Relaxed structures: R-3m RbSmSe2(10-11) on Pnma BaCO3(001)

4 cells of RbSmSe2(10-11) on 4 of BaCO3(001), with [01-1-1] along [1-10]; the film is strained by +2.2% and −4.9% in the plane and +0.9% along its normal. The learned potential PET-MAD placed the film on the substrate, for up to three pairs of terminations. DFT then relaxed up to 6 Å on each side of the interface, with the rest of the substrate held and the rest of the film rigid, and the same atoms of each slab alone.

The interface (40 Ba, 40 C, 120 O, 20 Rb, 40 Se and 20 Sm atoms), relaxed in r2SCAN+rVV10:
280
Lattice="5.3228 6.2714 0 -10.6455 12.5427 0 0 0 56" pbc="T T F"
O -1.334 7.044 7.479
O 3.989 7.044 7.479
O -6.656 13.315 7.479
O -1.334 13.315 7.479
Ba 1.331 1.686 7.578
Ba -3.992 7.957 7.578
Ba 1.331 7.957 7.578
Ba -3.992 14.228 7.578
O -2.456 3.624 8.345
O -0.21 3.614 8.35
O 2.867 3.624 8.345
O -7.778 9.895 8.345
O -5.533 9.886 8.35
O -2.456 9.895 8.345
O -0.21 9.886 8.35
O -5.533 16.157 8.35
C -1.331 6.865 8.741
C 3.991 6.865 8.741
C -6.654 13.137 8.741
C -1.331 13.137 8.741
C -1.334 3.666 8.968
C -6.656 9.937 8.968
C -1.334 9.937 8.968
C -6.656 16.209 8.968
O -0.215 0.532 9.4
O -5.538 6.804 9.4
O -2.444 6.813 9.406
O -0.215 6.804 9.4
O 2.879 6.813 9.406
O -7.767 13.084 9.406
O -5.538 13.075 9.4
O -2.444 13.084 9.406
O -1.334 3.779 10.264
O -6.657 10.05 10.264
O -1.334 10.05 10.264
O -6.657 16.322 10.264
Ba -3.993 4.746 10.379
Ba 1.329 4.746 10.379
Ba -9.316 11.017 10.379
Ba -3.993 11.017 10.379
Ba -1.33 7.824 11.846
Ba 3.993 7.824 11.846
Ba -6.653 14.096 11.846
Ba -1.33 14.096 11.846
O 1.33 2.549 12
O -3.993 8.821 12
O 1.33 8.821 12
O -3.993 15.092 12
O -2.871 5.743 12.745
O 0.21 5.743 12.745
O 2.452 5.743 12.745
O -8.194 12.015 12.745
O -5.113 12.015 12.745
O -2.871 12.015 12.745
O 0.21 12.015 12.745
O -5.113 18.286 12.745
C 1.331 2.607 13.287
C -3.992 8.878 13.287
C 1.331 8.878 13.287
C -3.992 15.149 13.287
C -3.992 5.742 13.394
C 1.331 5.742 13.394
C -9.315 12.014 13.394
C -3.992 12.014 13.394
O 0.21 2.607 13.936
O -5.113 8.879 13.936
O -2.871 8.879 13.936
O 0.21 8.879 13.936
O 2.452 8.879 13.936
O -8.194 15.15 13.936
O -5.113 15.15 13.936
O -2.871 15.15 13.936
O -3.992 5.693 14.687
O 1.331 5.693 14.687
O -9.315 11.965 14.687
O -3.992 11.965 14.687
Ba -1.331 4.678 14.822
Ba -6.653 10.949 14.822
Ba -1.331 10.949 14.822
Ba -6.653 17.221 14.822
Ba 1.331 1.593 16.318
Ba -3.992 7.865 16.318
Ba 1.331 7.865 16.318
Ba -3.992 14.136 16.318
O -1.331 6.849 16.453
O 3.992 6.849 16.453
O -6.653 13.121 16.453
O -1.331 13.121 16.453
O -2.452 3.664 17.205
O -0.21 3.664 17.205
O 2.871 3.664 17.205
O -7.774 9.935 17.205
O -5.532 9.935 17.205
O -2.452 9.935 17.205
O -0.21 9.935 17.205
O -5.532 16.207 17.205
C -1.331 6.8 17.747
C 3.992 6.8 17.747
C -6.653 13.072 17.747
C -1.331 13.072 17.747
C -1.331 3.665 17.853
C -6.653 9.936 17.853
C -1.331 9.936 17.853
C -6.653 16.207 17.853
O -0.21 0.528 18.395
O -5.532 6.8 18.395
O -2.452 6.8 18.395
O -0.21 6.8 18.395
O 2.871 6.8 18.395
O -7.774 13.071 18.395
O -5.532 13.071 18.395
O -2.452 13.071 18.395
O -1.331 3.714 19.146
O -6.653 9.985 19.146
O -1.331 9.985 19.146
O -6.653 16.256 19.146
Ba -3.992 4.729 19.282
Ba 1.331 4.729 19.282
Ba -9.315 11.001 19.282
Ba -3.992 11 19.282
Ba -1.331 7.814 20.777
Ba 3.992 7.814 20.777
Ba -6.653 14.085 20.777
Ba -1.331 14.085 20.777
O 1.331 2.558 20.913
O -3.992 8.829 20.913
O 1.331 8.829 20.913
O -3.992 15.1 20.913
O -2.871 5.743 21.664
O 0.21 5.743 21.664
O 2.452 5.743 21.664
O -8.194 12.015 21.664
O -5.113 12.015 21.664
O -2.871 12.015 21.664
O 0.21 12.015 21.664
O -5.113 18.286 21.664
C 1.331 2.607 22.206
C -3.992 8.878 22.206
C 1.331 8.878 22.206
C -3.992 15.149 22.206
C -3.992 5.742 22.312
C 1.331 5.742 22.312
C -9.315 12.014 22.312
C -3.992 12.014 22.312
O 0.21 2.607 22.854
O -5.113 8.879 22.854
O -2.871 8.879 22.854
O 0.21 8.879 22.854
O 2.452 8.879 22.854
O -8.194 15.15 22.854
O -5.113 15.15 22.854
O -2.871 15.15 22.854
O -3.991 5.691 23.599
O 1.334 5.705 23.6
O -3.995 11.948 23.6
O -9.316 11.961 23.601
Ba -1.335 4.722 23.737
Ba 3.98 4.697 23.718
Ba -6.642 10.929 23.762
Ba -1.315 10.95 23.787
Ba 1.319 1.577 25.225
Ba -3.975 7.911 25.228
Ba 1.334 7.933 25.249
O -1.349 13.233 25.246
Ba -3.985 14.114 25.204
O -1.321 6.975 25.273
O -6.663 13.113 25.39
O 4.01 6.82 25.481
O -0.261 3.623 26.123
O 2.846 3.683 26.081
O -2.495 3.779 26.129
O -5.561 16.198 26.056
O -7.678 9.889 26.215
O -2.382 9.949 26.248
O -5.452 10.018 26.237
O -0.147 9.993 26.265
C -1.341 13.082 26.54
C -1.314 6.829 26.567
C -6.665 13.036 26.68
C -6.677 16.191 26.721
C -1.383 3.717 26.769
C 4.013 6.779 26.77
C -6.57 10.03 26.887
C -1.264 10.01 26.915
O -0.181 6.731 27.167
O -5.543 6.778 27.154
O -2.424 6.803 27.203
O -2.463 12.984 27.16
O -7.799 12.985 27.303
O -5.551 13.046 27.323
O -0.184 0.461 27.408
O 2.896 6.822 27.415
O -1.368 3.798 28.05
Ba 1.262 4.811 28.047
O -6.66 16.203 27.997
Ba -3.985 17.119 28.015
O -6.598 10.242 28.148
Ba -3.865 11.059 28.139
Ba -3.998 5.039 28.239
O -1.279 10.155 28.186
Rb -1.256 1.747 29.679
Rb -6.739 13.956 29.683
Se -5.056 7.338 30.777
Se -1.112 5.627 30.94
Se -3.875 15.231 30.874
Se 2.844 4.308 30.989
Sm -2.589 7.834 32.015
Sm -6.588 9.387 31.975
Sm 1.27 6.289 32.249
Sm -5.286 17.287 32.244
Se -3.916 10.349 32.825
Se -7.872 11.952 32.828
Se 0.094 8.8 32.912
Se 4.073 7.24 32.984
Rb -0.878 11.815 33.439
Rb 1.786 2.403 33.643
Rb -4.805 13.354 33.606
Rb -2.235 3.969 33.65
Se -7.044 8.53 34.646
Se -3.064 6.969 34.681
Se 0.911 5.366 34.824
Se -5.711 16.333 34.793
Sm -0.406 7.861 35.643
Sm -4.366 9.407 35.581
Sm -8.329 10.981 35.629
Sm 3.607 6.285 35.683
Se 2.248 8.65 36.606
Se -1.744 10.218 36.606
Se -5.736 11.786 36.606
Se -9.728 13.354 36.606
Rb 0.042 3.791 37.471
Rb -3.95 5.359 37.471
Rb -2.619 13.198 37.471
Rb -6.612 14.766 37.471
Se 3.156 5.203 38.337
Se -0.836 6.771 38.337
Se -4.828 8.339 38.337
Se -3.497 16.178 38.337
Sm 1.822 7.573 39.323
Sm -2.17 9.141 39.323
Sm -6.162 10.709 39.323
Sm -10.154 12.276 39.323
Se -0.84 2.101 40.31
Se 0.491 9.941 40.31
Se -3.501 11.509 40.31
Se -7.493 13.076 40.31
Rb 2.277 3.513 41.176
Rb -1.715 5.081 41.176
Rb -0.385 12.92 41.176
Rb -4.377 14.488 41.176
Se 1.399 6.494 42.041
Se -2.593 8.061 42.041
Se -6.585 9.629 42.041
Se -5.254 17.468 42.041
Sm 4.057 7.295 43.027
Sm 0.065 8.863 43.027
Sm -3.927 10.431 43.027
Sm -7.919 11.999 43.027
Se 1.396 1.872 43.879
Se -2.612 3.438 43.875
Se -1.266 11.279 43.879
Se -5.273 12.845 43.875
Rb -3.522 6.467 44.931
Rb -6.184 15.874 44.931
Rb 0.578 4.907 44.971
Rb -2.083 14.314 44.971
Se 3.642 6.368 45.691
Se -0.427 7.911 45.735
Se -4.342 9.504 45.691
Se -8.411 11.047 45.735
Sm 2.323 8.801 46.45
Sm -1.667 10.45 46.48
Sm -5.661 11.936 46.45
Sm -9.651 13.585 46.48
Se -0.532 3.08 47.627
Se 0.845 10.857 47.644
Se -3.194 12.487 47.627
Se -7.139 13.993 47.644
Rb -1.64 6.032 48.629
Rb -4.301 15.439 48.629

The strained slab of R-3m RbSmSe2(10-11) alone (20 Rb, 40 Se and 20 Sm atoms), relaxed in r2SCAN+rVV10:
80
Lattice="5.3228 6.2714 0 -10.6455 12.5427 0 0 0 32" pbc="T T F"
Rb 1.316 10.567 6.613
Rb -6.667 13.705 6.61
Se 2.879 4.106 7.584
Se -1.159 5.721 7.574
Se -5.105 7.242 7.585
Se -3.821 15.127 7.575
Sm 1.364 6.186 8.772
Sm -2.621 7.834 8.792
Sm -6.62 9.322 8.772
Sm -5.282 17.242 8.792
Se 0.148 8.766 9.517
Se -7.836 11.902 9.517
Se 4.053 7.168 9.579
Se -3.931 10.303 9.579
Rb 1.764 2.337 10.284
Rb -2.118 3.91 10.344
Rb -0.902 11.744 10.283
Rb -4.78 13.317 10.343
Se 0.932 5.326 11.405
Se -3.039 6.894 11.402
Se -7.053 8.462 11.405
Se -5.701 16.301 11.402
Sm 3.62 6.212 12.298
Sm -0.362 7.796 12.299
Sm -4.364 9.348 12.298
Sm -8.347 10.932 12.299
Se 2.259 8.587 13.271
Se -1.733 10.155 13.271
Se -5.725 11.723 13.271
Se -9.717 13.29 13.271
Rb 0.052 3.727 14.136
Rb -3.94 5.295 14.136
Rb -2.609 13.134 14.136
Rb -6.601 14.702 14.136
Se 3.167 5.14 15.002
Se -0.825 6.708 15.002
Se -4.817 8.275 15.002
Se -3.486 16.115 15.002
Sm 1.833 7.509 15.988
Sm -2.159 9.077 15.988
Sm -6.151 10.645 15.988
Sm -10.143 12.213 15.988
Se -0.829 2.038 16.975
Se 0.502 9.877 16.975
Se -3.49 11.445 16.975
Se -7.482 13.013 16.975
Rb 2.287 3.45 17.841
Rb -1.705 5.018 17.841
Rb -0.374 12.857 17.841
Rb -4.366 14.425 17.841
Se 1.41 6.43 18.706
Se -2.582 7.998 18.706
Se -6.575 9.566 18.706
Se -5.244 17.405 18.706
Sm 4.067 7.232 19.692
Sm 0.075 8.799 19.692
Sm -3.917 10.367 19.692
Sm -7.909 11.935 19.692
Se 1.406 1.809 20.544
Se -2.601 3.375 20.54
Se -1.255 11.216 20.544
Se -5.262 12.782 20.54
Rb 0.589 4.844 21.636
Rb -3.512 6.403 21.596
Rb -2.072 14.251 21.636
Rb -6.173 15.81 21.596
Se 3.653 6.305 22.356
Se -0.416 7.847 22.4
Se -4.332 9.44 22.356
Se -8.4 10.983 22.4
Sm 2.334 8.737 23.115
Sm -1.656 10.386 23.144
Sm -5.651 11.873 23.115
Sm -9.64 13.522 23.144
Se -0.522 3.017 24.292
Se 0.856 10.794 24.309
Se -3.183 12.424 24.292
Se -7.128 13.929 24.309
Rb -1.629 5.968 25.294
Rb -4.291 15.375 25.294
